Relaxed structures: Cu10Sn3 with Au on 10 of 20 Cu sites and Ga on 2 of 6 Sn sites

The cell and atoms relaxed within their starting symmetry. The learned potential PET-MAD chose the sites of any additives.

The crystal (Au10Cu10Ga2Sn4), relaxed in r2SCAN:
26
Lattice="7.5606 -0.0049 0.1161 -3.7854 6.6572 -0.0747 0.123 -0.0212 8.2768" pbc="T T T"
Cu 4.788 0.208 0.425
Cu 4.817 4.34 0.538
Au -0.042 4.411 0.499
Cu 1.415 2.19 0.588
Au 7.373 0.05 0.85
Au 3.838 2.271 1.813
Ga -1.032 2.318 1.931
Ga 2.457 4.485 1.901
Sn -1.464 6.529 1.989
Au 5.376 0.123 3.099
Cu 1.462 2.189 3.239
Cu 4.871 4.288 3.229
Au 0.025 4.37 3.358
Au -3.488 6.618 4.273
Cu 2.426 4.461 4.539
Cu -0.992 2.315 4.584
Au 3.87 2.208 4.655
Cu -0.915 6.411 4.729
Sn 5.332 0.1 6.021
Sn 1.4 2.043 6.023
Cu 0.136 4.414 6.041
Sn 4.993 4.422 6.017
Au -1.109 2.23 7.393
Au 2.543 4.546 7.414
Au -1.314 6.498 7.383
Cu 3.791 2.187 7.458
